Relaxed point defects in SmBN2 (R-3c)

Each is one defect in a periodic cell, named by the atoms that it adds and removes. Nearby atoms may have rearranged, and its site needn't be the most stable one. Unless it was free, the lattice is the bulk crystal's, which may come from another functional.

One interstitial N atom (B24N49Sm24, charge +2, atomic moments summing to 0.7 μB), loosely relaxed in r2SCAN:
97
Lattice="5.9983 -3.4631 -9.0838 0 6.9263 -9.0838 5.9983 3.4631 9.0838" pbc="T T T"
N 5.301 2.157 -13.08
B 4.582 3.45 -13.075
N 7.518 3.498 -13.085
N 5.281 4.735 -13.062
B 6.742 4.734 -13.054
B 6.768 2.253 -13.002
Sm 3.328 5.634 -11.867
Sm 9.241 4.708 -11.797
Sm 5.487 0.118 -11.719
B 7.471 3.448 -9.661
B 5.303 4.689 -9.667
N 6.768 4.72 -9.732
N 4.575 0.918 -9.627
N 6.795 2.145 -9.59
B 5.316 2.192 -9.601
N 4.554 3.435 -9.639
N 8.947 3.476 -9.6
N 4.554 5.952 -9.63
Sm 6.525 -0.07 -8.479
Sm 2.799 4.672 -8.468
Sm 8.598 5.68 -8.429
Sm 9.006 2.047 -7.573
N 0.654 5.575 -7.477
N 10.464 6.947 -7.468
B 5.248 -2.216 -7.404
N 6.713 -2.238 -7.405
B 1.402 6.863 -7.417
N 2.868 6.857 -7.353
N 4.525 -0.945 -7.343
Sm 3.183 1.203 -7.3
B 11.229 5.743 -7.337
Sm 5.427 6.963 -7.302
N 10.341 4.589 -6.962
N 7.435 3.44 -6.264
N 5.23 4.734 -6.312
B 6.686 4.702 -6.264
N 7.38 0.893 -6.243
N 5.208 2.16 -6.219
B 6.661 2.187 -6.229
N 3.096 3.486 -6.207
B 4.553 3.453 -6.245
N 7.413 5.984 -6.212
Sm 0.888 3.692 -5.943
N 10.545 2.598 -5.712
N 2.897 -0.009 -5.071
Sm 5.422 0.001 -5.07
N 4.515 7.928 -5.064
Sm 3.417 5.689 -4.963
Sm 9.056 4.73 -4.909
Sm 8.734 1.176 -3.966
N 9.106 6.943 -3.966
N 7.474 -0.917 -3.946
Sm 6.553 7.05 -3.851
Sm 2.738 2.124 -3.848
N 1.547 4.46 -3.805
N 6.844 4.717 -2.981
N 6.768 2.147 -2.874
B 5.309 2.207 -2.88
B 7.497 3.411 -2.882
N 4.576 3.477 -2.945
B 5.368 4.708 -2.899
N 4.554 0.941 -2.821
N 8.981 3.378 -2.849
N 4.636 5.986 -2.793
N 1.501 0.003 -1.8
B 0.737 1.245 -1.75
N 11.271 1.286 -1.752
Sm 6.535 0.021 -1.663
N 9.103 -0.004 -1.707
B 10.577 -0.008 -1.729
N 1.488 2.511 -1.692
N 7.483 7.861 -1.66
N 5.288 9.091 -1.735
B 6.745 9.136 -1.723
Sm 2.856 4.651 -1.65
Sm 8.703 5.632 -1.608
Sm 3.227 1.156 -0.491
Sm 9.287 2.146 -0.53
Sm 5.507 6.955 -0.41
N 5.207 4.656 0.329
N 5.259 2.102 0.512
B 6.715 2.159 0.532
B 4.544 3.378 0.491
N 7.464 3.413 0.513
B 6.689 4.653 0.46
N 7.473 5.91 0.495
N 7.453 0.886 0.579
N 3.063 3.332 0.582
N 4.876 6.783 2.166
Sm 8.73 1.234 2.908
Sm 2.656 2.128 2.896
B 5.334 4.731 3.581
N 6.775 4.785 3.713
N 4.523 3.561 3.81
N 6.706 2.212 3.915
B 5.252 2.274 3.929
B 7.436 3.476 3.903

One interstitial N atom (B24N49Sm24, charge -2, atomic moments summing to 0.7 μB), loosely relaxed in r2SCAN:
97
Lattice="5.9983 -3.4631 -9.0838 0 6.9263 -9.0838 5.9983 3.4631 9.0838" pbc="T T T"
N 7.502 3.467 -13.078
B 6.746 4.718 -13.06
N 5.271 2.206 -12.978
B 6.734 2.221 -13.047
B 4.577 3.49 -13.001
N 5.289 4.77 -12.966
Sm 5.459 0.006 -11.958
Sm 9.314 4.764 -11.931
Sm 3.284 5.693 -11.922
N 4.563 0.945 -9.67
N 8.941 3.482 -9.653
B 5.309 2.212 -9.641
N 6.772 2.186 -9.631
N 4.547 3.458 -9.62
B 7.474 3.481 -9.63
B 5.302 4.715 -9.631
N 6.764 4.761 -9.628
N 4.552 5.98 -9.642
Sm 8.838 5.779 -8.558
Sm 6.526 -0.056 -8.534
Sm 2.745 4.692 -8.515
B 5.191 -2.388 -7.661
N 6.742 -2.239 -7.525
N 4.526 -0.965 -7.371
Sm 3.306 1.207 -7.403
Sm 9.27 2.206 -7.388
N 10.589 4.336 -7.396
N 0.775 5.592 -7.365
B 1.453 6.897 -7.417
N 2.932 6.9 -7.385
Sm 5.471 6.9 -7.396
B 11.312 5.599 -7.218
N 10.538 6.768 -6.826
N 7.458 0.921 -6.281
N 5.27 2.162 -6.23
B 6.737 2.199 -6.24
N 3.101 3.435 -6.243
B 4.567 3.441 -6.24
N 7.497 3.453 -6.223
N 5.266 4.726 -6.246
B 6.733 4.704 -6.225
N 7.443 5.988 -6.21
Sm 5.455 -0.042 -5.156
Sm 9.342 4.799 -5.192
N 2.929 -0.007 -5.084
N 10.575 2.525 -5.14
Sm 3.277 5.669 -5.121
N 4.551 7.863 -5.139
N 7.479 -0.943 -4.051
Sm 8.786 1.24 -3.951
Sm 2.757 2.202 -3.972
N 1.471 4.409 -3.997
Sm 6.562 6.946 -3.971
N 9.105 6.95 -3.927
B 7.469 3.484 -2.868
N 8.933 3.501 -2.905
N 4.564 0.948 -2.837
B 5.305 2.216 -2.833
N 6.773 2.192 -2.83
N 4.541 3.467 -2.845
B 5.295 4.721 -2.84
N 6.755 4.763 -2.83
N 4.552 5.987 -2.849
N 11.261 1.31 -1.931
N 9.046 -0.022 -1.821
B 0.723 1.263 -1.803
Sm 8.77 5.689 -1.757
N 1.479 0.008 -1.738
Sm 6.574 -0.027 -1.736
N 1.488 2.526 -1.748
Sm 2.74 4.723 -1.701
N 7.495 7.869 -1.695
N 5.28 9.072 -1.734
B 6.724 9.132 -1.723
B 10.576 0.025 -1.44
Sm 9.237 2.225 -0.609
Sm 5.483 6.937 -0.572
Sm 3.237 1.237 -0.54
N 10.619 0.467 0.111
N 3.084 3.461 0.545
N 7.44 0.93 0.559
N 5.243 2.168 0.58
B 6.707 2.198 0.581
N 7.468 3.445 0.607
B 4.552 3.455 0.562
N 5.26 4.738 0.55
B 6.725 4.698 0.566
N 7.479 5.962 0.558
Sm 8.77 1.267 2.829
Sm 2.705 2.191 2.823
Sm 6.6 6.863 2.809
B 5.286 2.211 3.938
N 4.53 3.463 3.895
B 5.297 4.71 3.938
N 6.751 2.176 3.976
B 7.459 3.452 3.979
N 6.764 4.734 3.957

One interstitial Sm atom (B24N48Sm25, charge +3), loosely relaxed in r2SCAN:
97
Lattice="5.9983 -3.4631 -9.0838 0 6.9263 -9.0838 5.9983 3.4631 9.0838" pbc="T T T"
N 5.287 2.16 -13.146
B 6.748 2.191 -13.093
B 4.573 3.438 -13.105
N 7.506 3.442 -13.096
N 5.281 4.723 -13.08
B 6.743 4.696 -13.082
Sm 5.428 0.118 -11.868
Sm 9.239 4.679 -11.943
Sm 3.336 5.601 -11.946
B 5.238 2.234 -9.665
N 6.703 2.185 -9.685
N 4.491 3.491 -9.675
B 7.428 3.466 -9.662
N 8.899 3.463 -9.653
B 5.266 4.733 -9.655
N 4.511 0.953 -9.626
N 6.729 4.75 -9.639
N 4.526 6.009 -9.643
Sm 8.674 5.644 -8.486
Sm 6.554 0.192 -8.385
Sm 2.794 4.659 -8.411
N 4.555 -0.972 -7.414
Sm 3.255 1.214 -7.371
Sm 9.305 2.239 -7.36
N 10.532 4.385 -7.354
Sm 5.432 6.929 -7.404
N 2.839 6.964 -7.413
B 11.234 5.625 -7.172
N 0.724 5.651 -7.197
N 10.517 6.91 -7.248
B 5.231 -2.188 -7.037
B 1.459 6.915 -6.98
N 6.691 -2.188 -6.923
N 5.286 2.148 -6.301
B 4.57 3.43 -6.279
N 7.483 3.484 -6.274
N 5.241 4.728 -6.303
B 6.708 4.718 -6.286
N 7.433 5.997 -6.266
N 7.5 0.963 -6.219
B 6.746 2.227 -6.247
N 3.099 3.421 -6.229
N 2.935 -0.02 -5.151
Sm 5.493 -0.004 -5.079
N 10.551 2.505 -5.105
Sm 9.245 4.704 -5.08
N 4.555 7.833 -5.119
Sm 3.329 5.621 -5.041
N 7.475 -0.954 -3.96
Sm 8.749 1.266 -3.984
Sm 2.777 2.194 -4.042
Sm 6.552 6.855 -4.028
N 9.098 6.897 -3.99
N 1.483 4.375 -3.946
N 4.585 0.911 -2.88
B 5.312 2.191 -2.835
N 6.771 2.172 -2.827
N 4.516 3.417 -2.76
B 7.445 3.469 -2.836
N 8.915 3.496 -2.843
B 5.267 4.684 -2.796
N 6.724 4.738 -2.823
N 4.526 5.955 -2.83
N 1.446 0.002 -2.093
B 0.709 1.27 -2.149
N 11.214 1.257 -2.041
B 6.716 9.09 -1.99
B 10.481 -0.008 -1.932
N 7.443 7.872 -1.75
N 5.253 9.125 -1.751
Sm 6.584 -0.046 -1.738
N 9.064 -0.01 -1.711
Sm 2.705 4.709 -1.693
Sm 8.687 5.693 -1.69
N 1.39 2.454 -1.649
Sm 3.438 1.323 -0.723
Sm 9.179 2.265 -0.646
Sm 5.44 6.89 -0.601
Sm 0.236 0.294 0
N 7.436 0.946 0.541
N 3.063 3.484 0.547
N 7.464 3.468 0.539
N 5.229 2.203 0.599
B 6.697 2.219 0.561
B 4.538 3.493 0.576
B 6.715 4.728 0.564
N 5.253 4.767 0.572
N 7.453 6.003 0.57
Sm 8.637 1.261 2.816
Sm 2.818 2.265 2.814
Sm 6.534 6.87 2.879
B 5.295 2.185 4.006
N 6.754 2.157 4.006
N 4.541 3.438 4.037
B 7.461 3.443 3.986
B 5.291 4.696 4.011
N 6.76 4.726 3.998

One interstitial Sm atom (B24N48Sm25, charge +2, atomic moments summing to 0.6 μB), loosely relaxed in r2SCAN:
97
Lattice="5.9983 -3.4631 -9.0838 0 6.9263 -9.0838 5.9983 3.4631 9.0838" pbc="T T T"
N 5.275 2.144 -13.112
B 6.736 2.179 -13.056
B 4.572 3.426 -13.107
N 5.28 4.709 -13.08
B 6.74 4.685 -13.057
N 7.495 3.426 -13.031
Sm 9.247 4.685 -11.95
Sm 5.431 0.086 -11.871
Sm 3.339 5.585 -11.944
B 5.249 2.229 -9.651
N 6.714 2.183 -9.666
N 4.494 3.486 -9.672
B 7.433 3.465 -9.653
N 8.906 3.465 -9.653
N 4.526 0.945 -9.615
B 5.268 4.728 -9.644
N 6.731 4.748 -9.63
N 4.531 6.006 -9.631
Sm 8.693 5.659 -8.493
Sm 6.532 0.131 -8.401
Sm 2.759 4.68 -8.429
Sm 9.279 2.242 -7.379
Sm 5.444 6.944 -7.401
N 2.794 7.002 -7.445
N 10.529 6.966 -7.363
N 4.499 -0.888 -7.302
Sm 3.243 1.232 -7.344
N 10.532 4.429 -7.337
B 5.22 -2.12 -7.126
B 11.233 5.678 -7.146
N 0.718 5.698 -7.024
N 6.67 -2.119 -6.917
B 1.43 6.978 -6.914
N 5.27 2.166 -6.263
B 4.559 3.447 -6.263
N 7.473 3.487 -6.286
N 5.236 4.746 -6.293
B 6.704 4.723 -6.294
N 7.439 5.995 -6.28
N 7.493 0.971 -6.226
B 6.733 2.229 -6.245
N 3.088 3.44 -6.225
N 2.916 -0.027 -5.11
Sm 5.496 -0.022 -5.098
N 10.54 2.501 -5.104
Sm 9.229 4.683 -5.066
Sm 3.285 5.629 -5.07
N 4.532 7.835 -5.137
Sm 8.753 1.249 -3.962
Sm 2.762 2.182 -4.026
Sm 6.546 6.846 -4.04
N 9.1 6.89 -4.026
N 7.475 -0.967 -3.948
N 1.474 4.366 -3.935
N 4.585 0.898 -2.874
B 5.31 2.178 -2.843
N 6.767 2.157 -2.845
N 4.516 3.406 -2.762
B 7.448 3.448 -2.831
N 8.918 3.473 -2.823
B 5.267 4.67 -2.812
N 6.728 4.72 -2.841
N 4.527 5.943 -2.846
N 1.456 -0.024 -2.158
B 0.718 1.243 -2.151
N 11.229 1.245 -2.02
B 6.728 9.064 -2.009
B 10.504 -0.019 -1.901
N 7.437 7.815 -1.847
N 5.267 9.109 -1.756
Sm 6.59 -0.045 -1.734
N 9.077 -0.021 -1.707
N 1.423 2.432 -1.686
Sm 2.7 4.71 -1.704
Sm 8.687 5.672 -1.684
Sm 3.453 1.321 -0.726
Sm 9.26 2.224 -0.58
Sm 5.438 6.895 -0.628
Sm 0.388 0.209 0.016
N 7.449 0.959 0.544
B 6.717 2.235 0.543
N 3.07 3.486 0.539
N 7.477 3.489 0.505
N 5.246 2.214 0.581
B 4.545 3.501 0.565
B 6.717 4.741 0.55
N 5.254 4.778 0.573
N 7.443 6.024 0.556
Sm 2.805 2.294 2.798
Sm 8.667 1.253 2.852
Sm 6.522 6.884 2.883
N 6.738 2.148 3.968
B 5.282 2.181 3.985
N 4.535 3.437 4.024
B 7.446 3.435 3.977
B 5.285 4.693 3.988
N 6.751 4.721 3.952

One interstitial B atom (B25N48Sm24, charge +3), loosely relaxed in r2SCAN:
97
Lattice="5.9983 -3.4631 -9.0838 0 6.9263 -9.0838 5.9983 3.4631 9.0838" pbc="T T T"
N 5.334 2.147 -13.129
B 4.605 3.435 -13.065
B 6.789 2.241 -13.03
N 7.548 3.476 -13.005
N 5.311 4.717 -12.968
B 6.771 4.715 -13.019
Sm 9.363 4.816 -12.006
Sm 3.268 5.659 -11.961
Sm 5.477 0.036 -11.852
B 7.427 3.544 -9.769
N 8.891 3.559 -9.827
N 4.572 0.94 -9.672
N 6.715 4.795 -9.668
N 4.529 6.011 -9.663
B 5.3 2.224 -9.592
N 6.784 2.215 -9.556
N 4.532 3.461 -9.601
B 5.259 4.739 -9.64
Sm 8.753 5.748 -8.682
Sm 6.457 -0.243 -8.63
Sm 2.71 4.752 -8.572
Sm 8.548 2.239 -7.771
N 4.441 -1.108 -7.452
B 5.202 -2.376 -7.356
Sm 3.268 1.258 -7.407
N 10.668 4.108 -7.445
B 11.32 5.514 -7.377
N 0.759 5.579 -7.379
N 2.892 6.934 -7.379
Sm 5.457 6.887 -7.448
N 6.658 -2.256 -7.294
N 10.486 6.699 -7.299
B 1.427 6.892 -7.349
N 7.287 0.873 -6.285
N 3.089 3.511 -6.254
N 7.486 5.91 -6.293
B 4.538 3.474 -6.167
N 5.27 4.737 -6.216
B 6.717 4.666 -6.181
B 6.579 2.149 -6.067
N 5.133 2.158 -6.023
N 7.408 3.362 -6.026
Sm 0.857 3.648 -6.002
N 10.609 2.396 -5.675
Sm 5.401 -0.17 -5.213
Sm 9.303 4.745 -5.186
N 2.937 -0.042 -5.117
Sm 3.353 5.746 -5.114
N 4.575 7.843 -5.133
Sm 8.633 1.28 -4.177
N 7.484 -0.921 -4.001
Sm 2.859 2.151 -3.984
Sm 6.604 6.867 -4.031
N 9.134 6.88 -3.997
N 1.547 4.431 -3.9
N 8.993 3.474 -2.999
B 7.51 3.474 -2.872
N 4.606 5.985 -2.854
N 4.6 0.942 -2.838
B 5.351 2.211 -2.797
N 6.825 2.19 -2.782
B 5.335 4.705 -2.804
N 6.797 4.748 -2.803
N 4.577 3.45 -2.749
Sm 6.549 -0.053 -1.823
Sm 2.719 4.746 -1.834
N 1.522 0.019 -1.71
N 9.109 0.045 -1.693
B 0.764 1.266 -1.692
N 1.507 2.54 -1.723
Sm 8.764 5.705 -1.743
N 7.466 7.878 -1.749
B 6.746 9.168 -1.691
B 10.584 0.058 -1.632
N 11.299 1.345 -1.589
N 5.277 9.157 -1.605
Sm 9.13 2.251 -0.67
Sm 5.492 6.919 -0.697
Sm 3.369 1.311 -0.623
N 7.378 1.012 0.549
N 3.018 3.507 0.617
N 7.382 3.554 0.605
N 7.462 6.045 0.562
B 6.642 2.299 0.658
B 6.703 4.837 0.715
N 5.181 2.323 0.797
B 4.457 3.581 0.828
N 5.17 4.975 1.008
B 4.853 6.132 2.019
Sm 8.66 1.213 2.779
Sm 2.741 2.2 2.778
B 5.332 4.604 3.842
B 5.309 2.179 4.022
N 6.769 2.157 4.015
B 7.471 3.437 4.002
N 6.769 4.732 3.964
N 4.539 3.423 4.099

One interstitial B atom (B25N48Sm24, charge +2, atomic moments summing to 0.7 μB), loosely relaxed in r2SCAN:
97
Lattice="5.9983 -3.4631 -9.0838 0 6.9263 -9.0838 5.9983 3.4631 9.0838" pbc="T T T"
N 5.306 2.165 -13.05
B 6.768 2.234 -13.005
B 4.592 3.45 -13.039
N 7.53 3.472 -13.012
N 5.302 4.734 -12.965
B 6.762 4.716 -13.022
Sm 9.357 4.799 -12
Sm 3.254 5.677 -11.972
Sm 5.486 -0.001 -11.903
N 8.899 3.543 -9.819
N 4.582 0.938 -9.674
B 7.437 3.528 -9.746
N 6.725 4.786 -9.667
N 4.541 6.006 -9.664
B 5.312 2.219 -9.592
N 4.541 3.457 -9.597
B 5.27 4.732 -9.64
N 6.792 2.207 -9.54
Sm 8.749 5.73 -8.661
Sm 6.476 -0.203 -8.623
Sm 2.715 4.743 -8.596
Sm 8.621 2.263 -7.704
B 5.208 -2.353 -7.351
N 4.455 -1.083 -7.439
Sm 3.293 1.269 -7.428
N 10.571 4.163 -7.442
B 11.297 5.527 -7.395
N 0.741 5.588 -7.437
B 1.42 6.895 -7.377
N 2.888 6.925 -7.39
Sm 5.457 6.892 -7.437
N 6.665 -2.245 -7.302
N 10.483 6.73 -7.291
N 7.298 0.881 -6.273
N 3.099 3.512 -6.254
N 7.483 5.919 -6.289
B 4.542 3.48 -6.165
N 5.267 4.748 -6.208
B 6.714 4.675 -6.17
B 6.587 2.159 -6.069
Sm 0.837 3.627 -6.08
N 5.14 2.165 -6.026
N 7.402 3.377 -6.009
N 10.527 2.384 -5.666
Sm 5.402 -0.149 -5.206
Sm 9.334 4.74 -5.217
N 2.924 -0.028 -5.122
Sm 3.32 5.742 -5.121
N 4.568 7.842 -5.132
Sm 8.641 1.291 -4.18
N 7.482 -0.926 -4.008
Sm 2.85 2.169 -4.009
Sm 6.592 6.869 -4.038
N 9.121 6.901 -4.001
N 1.522 4.424 -3.883
N 8.985 3.47 -2.986
B 7.504 3.472 -2.863
N 4.592 0.942 -2.842
B 5.343 2.211 -2.796
N 6.815 2.188 -2.781
B 5.328 4.704 -2.793
N 6.791 4.748 -2.79
N 4.6 5.983 -2.847
N 4.568 3.448 -2.741
Sm 6.56 -0.06 -1.825
Sm 2.711 4.75 -1.819
Sm 8.79 5.702 -1.759
N 1.522 0.009 -1.684
N 9.112 0.031 -1.691
B 0.764 1.256 -1.672
N 1.505 2.53 -1.712
N 7.467 7.872 -1.75
B 6.745 9.158 -1.686
B 10.585 0.044 -1.633
N 11.3 1.331 -1.583
N 5.278 9.142 -1.615
Sm 9.149 2.251 -0.678
Sm 5.497 6.912 -0.678
Sm 3.375 1.314 -0.629
N 7.39 0.994 0.543
B 6.659 2.282 0.646
N 3.033 3.505 0.621
N 7.418 3.527 0.608
N 7.487 6.023 0.553
B 6.726 4.807 0.705
N 5.197 2.31 0.768
B 4.479 3.579 0.801
N 5.216 4.94 0.969
B 4.916 6.129 2.004
Sm 8.65 1.222 2.778
Sm 2.748 2.19 2.775
B 5.304 4.622 3.847
B 5.303 2.18 4.028
N 6.763 2.163 4.021
B 7.455 3.451 4.002
N 6.746 4.74 3.974
N 4.53 3.42 4.102

N in place of one Sm atom (B24N49Sm23, charge +2), loosely relaxed in r2SCAN:
96
Lattice="5.9983 -3.4631 -9.0838 0 6.9263 -9.0838 5.9983 3.4631 9.0838" pbc="T T T"
N 7.463 3.501 -13.168
N 5.216 4.753 -13.155
N 5.266 2.184 -13.09
B 6.727 2.238 -13.109
B 4.535 3.463 -13.102
B 6.683 4.742 -13.117
Sm 3.173 5.652 -12.036
Sm 5.476 0.002 -11.908
Sm 9.156 4.721 -11.798
N 4.422 5.858 -9.923
B 5.235 4.653 -9.77
N 6.718 4.693 -9.806
N 4.549 0.883 -9.667
N 6.727 2.12 -9.689
B 7.418 3.414 -9.69
B 5.272 2.154 -9.645
N 4.508 3.384 -9.571
N 8.886 3.411 -9.608
Sm 2.727 4.645 -8.655
Sm 6.58 0.006 -8.512
Sm 8.573 5.604 -8.423
N 3.719 6.856 -7.513
B 5.2 -2.19 -7.359
N 4.554 -0.925 -7.378
Sm 3.328 1.299 -7.404
Sm 9.317 2.162 -7.368
N 10.547 4.379 -7.382
N 0.769 5.606 -7.418
B 11.195 5.643 -7.403
B 0.933 6.921 -7.38
N 10.504 6.922 -7.387
N 6.774 -2.152 -7.343
N 4.73 7.311 -7.232
N 7.523 3.49 -6.377
N 7.466 0.939 -6.27
N 5.297 2.221 -6.265
B 6.758 2.24 -6.294
N 3.132 3.539 -6.244
B 6.765 4.741 -6.197
N 7.539 5.988 -6.207
B 4.608 3.516 -6.148
N 5.358 4.75 -5.877
N 2.886 0.046 -5.157
N 10.538 2.559 -5.099
Sm 9.316 4.667 -5.098
Sm 5.444 0.068 -5.04
Sm 3.359 5.671 -4.971
N 4.404 7.995 -4.821
Sm 6.46 6.836 -4.136
N 7.421 -0.911 -3.976
Sm 2.719 2.243 -4.011
N 1.477 4.428 -3.977
N 9.059 6.88 -3.965
Sm 8.735 1.256 -3.874
N 4.509 0.949 -2.884
B 5.26 2.213 -2.877
N 6.713 2.169 -2.908
N 4.491 3.447 -2.817
B 7.415 3.458 -2.834
N 8.893 3.463 -2.843
B 5.254 4.69 -2.789
N 6.707 4.742 -2.757
N 4.499 5.951 -2.799
Sm 8.717 5.654 -1.77
N 9.069 0.031 -1.692
B 10.544 -0.012 -1.658
B 0.735 1.224 -1.67
N 11.267 1.268 -1.702
N 1.483 2.492 -1.72
Sm 2.723 4.673 -1.668
N 7.43 7.831 -1.695
B 6.69 9.106 -1.654
N 1.468 -0.041 -1.586
Sm 6.471 0.052 -1.553
N 5.225 9.088 -1.622
Sm 3.375 1.261 -0.726
Sm 9.316 2.214 -0.553
Sm 5.438 6.852 -0.636
N 5.352 2.167 0.272
N 7.54 0.927 0.545
B 6.777 2.175 0.524
B 4.605 3.413 0.503
N 3.132 3.372 0.591
N 7.529 3.442 0.639
N 5.293 4.704 0.586
B 6.756 4.686 0.602
N 7.466 5.984 0.595
Sm 8.59 1.295 2.774
Sm 6.574 6.908 2.83
Sm 2.714 2.306 2.983
N 4.51 3.529 3.933
B 7.416 3.495 4.012
B 5.274 4.762 3.975
N 6.73 4.792 3.997
N 6.716 2.216 4.134
B 5.24 2.264 4.115

N in place of one Sm atom (B24N49Sm23, charge -2), loosely relaxed in r2SCAN:
96
Lattice="5.9983 -3.4631 -9.0838 0 6.9263 -9.0838 5.9983 3.4631 9.0838" pbc="T T T"
N 5.186 4.739 -13.223
B 6.67 4.724 -13.152
N 5.239 2.167 -13.072
B 6.709 2.214 -13.085
B 4.522 3.444 -13.122
N 7.433 3.477 -13.122
Sm 3.193 5.68 -11.954
Sm 5.443 0.009 -11.898
Sm 9.137 4.704 -11.861
N 6.713 4.661 -9.944
N 4.405 5.826 -9.911
B 5.234 4.625 -9.825
B 5.258 2.137 -9.661
N 6.714 2.106 -9.712
B 7.405 3.404 -9.749
N 4.521 0.873 -9.648
N 4.501 3.37 -9.615
N 8.881 3.38 -9.633
Sm 8.771 5.591 -8.596
Sm 6.577 0.007 -8.467
Sm 2.785 4.721 -8.497
N 6.86 6.749 -7.861
B 5.292 -2.205 -7.39
N 6.749 -2.178 -7.438
N 4.57 -0.922 -7.357
Sm 3.303 1.305 -7.357
Sm 9.314 2.162 -7.355
N 10.551 4.392 -7.361
N 0.734 5.636 -7.39
B 11.276 5.675 -7.389
B 1.427 6.921 -7.397
N 2.875 6.919 -7.375
N 10.522 6.932 -7.392
N 7.442 6.071 -6.63
N 7.478 3.552 -6.356
B 6.668 4.777 -6.398
B 6.744 2.276 -6.263
N 7.477 1 -6.242
N 5.285 2.223 -6.233
N 3.108 3.492 -6.234
B 4.583 3.511 -6.175
N 5.276 4.799 -6.116
Sm 9.296 4.698 -5.19
Sm 3.304 5.783 -5.233
N 2.898 0.08 -5.12
N 10.523 2.577 -5.078
Sm 5.484 0.106 -4.979
N 4.433 7.99 -4.846
N 7.437 -0.951 -4.056
Sm 6.419 6.883 -4.136
N 1.456 4.415 -3.978
N 9.042 6.863 -4.016
Sm 8.712 1.214 -3.871
Sm 2.714 2.234 -3.935
N 6.718 4.737 -2.857
N 4.513 0.937 -2.798
B 5.251 2.2 -2.809
N 6.712 2.151 -2.827
B 7.419 3.446 -2.839
N 4.507 3.455 -2.833
N 8.888 3.456 -2.832
B 5.257 4.705 -2.841
N 4.529 5.978 -2.819
N 7.381 7.843 -1.759
N 1.428 -0.027 -1.687
B 0.695 1.234 -1.692
N 11.219 1.28 -1.714
N 1.445 2.495 -1.686
Sm 2.732 4.674 -1.709
Sm 8.681 5.67 -1.749
B 6.651 9.117 -1.689
N 9.014 0.05 -1.634
B 10.496 0.009 -1.648
N 5.173 9.108 -1.596
Sm 6.375 0.135 -1.221
Sm 5.449 6.887 -0.622
Sm 9.299 2.229 -0.486
Sm 3.254 1.159 -0.42
N 5.309 2.164 0.362
B 4.59 3.435 0.48
N 3.114 3.442 0.568
N 7.501 3.491 0.615
N 5.276 4.737 0.57
B 6.741 4.732 0.575
N 7.464 6.009 0.568
B 6.696 2.271 0.711
N 7.532 1.099 0.998
Sm 6.572 6.957 2.841
Sm 2.768 2.188 2.87
Sm 8.839 1.311 2.958
N 4.512 3.533 3.925
B 7.419 3.507 4.015
B 5.264 4.772 3.976
N 6.724 4.799 4
N 6.731 2.224 4.12
B 5.246 2.268 4.084

N in place of one Sm atom (B24N49Sm23, charge -4), loosely relaxed in r2SCAN:
96
Lattice="5.9983 -3.4631 -9.0838 0 6.9263 -9.0838 5.9983 3.4631 9.0838" pbc="T T T"
B 4.573 3.456 -13.067
N 5.259 4.732 -13.123
N 5.293 2.175 -13.016
B 6.768 2.22 -13.026
N 7.494 3.475 -13.005
B 6.717 4.718 -13.046
Sm 3.192 5.68 -12.1
Sm 5.518 -0.036 -11.956
Sm 9.225 4.703 -11.837
N 4.492 5.764 -10.127
B 5.288 4.607 -9.84
N 6.769 4.656 -9.824
N 4.603 0.855 -9.705
B 7.473 3.389 -9.674
B 5.34 2.11 -9.634
N 6.797 2.087 -9.628
N 4.582 3.337 -9.58
N 8.935 3.406 -9.599
Sm 2.775 4.614 -8.684
Sm 6.594 -0.149 -8.595
Sm 8.564 5.63 -8.425
N 3.568 6.397 -7.634
N 4.385 -0.908 -7.457
Sm 3.341 1.316 -7.422
Sm 9.299 2.185 -7.412
N 10.559 4.412 -7.389
B 11.225 5.717 -7.377
N 0.702 5.764 -7.354
N 10.396 6.933 -7.357
B 5.086 -2.163 -7.28
B 1.221 7.104 -7.205
N 2.631 7.364 -7.215
N 6.497 -2.044 -7.032
B 6.765 2.243 -6.267
N 7.523 3.496 -6.349
N 7.499 0.982 -6.232
N 5.311 2.202 -6.237
N 3.154 3.476 -6.209
B 6.758 4.754 -6.165
N 7.553 5.98 -6.22
B 4.633 3.498 -6.067
N 5.373 4.727 -5.775
Sm 3.341 5.85 -5.37
Sm 5.48 -0.056 -5.187
N 2.912 0.059 -5.202
Sm 9.348 4.743 -5.163
N 10.584 2.595 -5.106
N 4.469 8.012 -4.823
Sm 6.462 6.808 -4.158
Sm 2.814 2.249 -3.989
N 1.497 4.413 -3.971
N 7.439 -0.919 -3.942
Sm 8.733 1.276 -3.94
N 9.104 6.873 -3.948
N 4.61 0.932 -2.988
B 5.317 2.201 -2.869
N 8.943 3.479 -2.871
N 6.785 2.19 -2.835
N 4.565 3.447 -2.806
B 7.47 3.475 -2.824
B 5.302 4.703 -2.782
N 6.766 4.752 -2.763
N 4.574 5.969 -2.739
N 9.118 0.032 -1.756
Sm 8.788 5.693 -1.819
N 7.434 7.819 -1.761
N 1.513 -0.053 -1.669
Sm 6.496 0.007 -1.657
B 10.577 -0.007 -1.655
B 0.789 1.213 -1.667
N 1.51 2.486 -1.697
Sm 2.775 4.66 -1.726
B 6.722 9.1 -1.689
N 11.316 1.271 -1.634
N 5.259 9.098 -1.609
Sm 9.279 2.217 -0.609
Sm 5.483 6.881 -0.623
Sm 3.453 0.987 -0.341
N 5.318 2.185 0.282
N 7.535 0.947 0.454
B 6.738 2.171 0.494
B 4.59 3.429 0.472
N 3.116 3.447 0.581
N 5.288 4.724 0.591
B 6.742 4.689 0.628
N 7.461 5.971 0.614
N 7.5 3.435 0.677
Sm 8.46 1.336 2.647
Sm 6.625 6.992 2.828
Sm 2.765 2.39 2.952
B 7.455 3.529 4.014
N 4.573 3.56 3.985
B 5.32 4.797 3.988
N 6.773 4.83 4.024
B 5.277 2.281 4.135
N 6.756 2.248 4.155
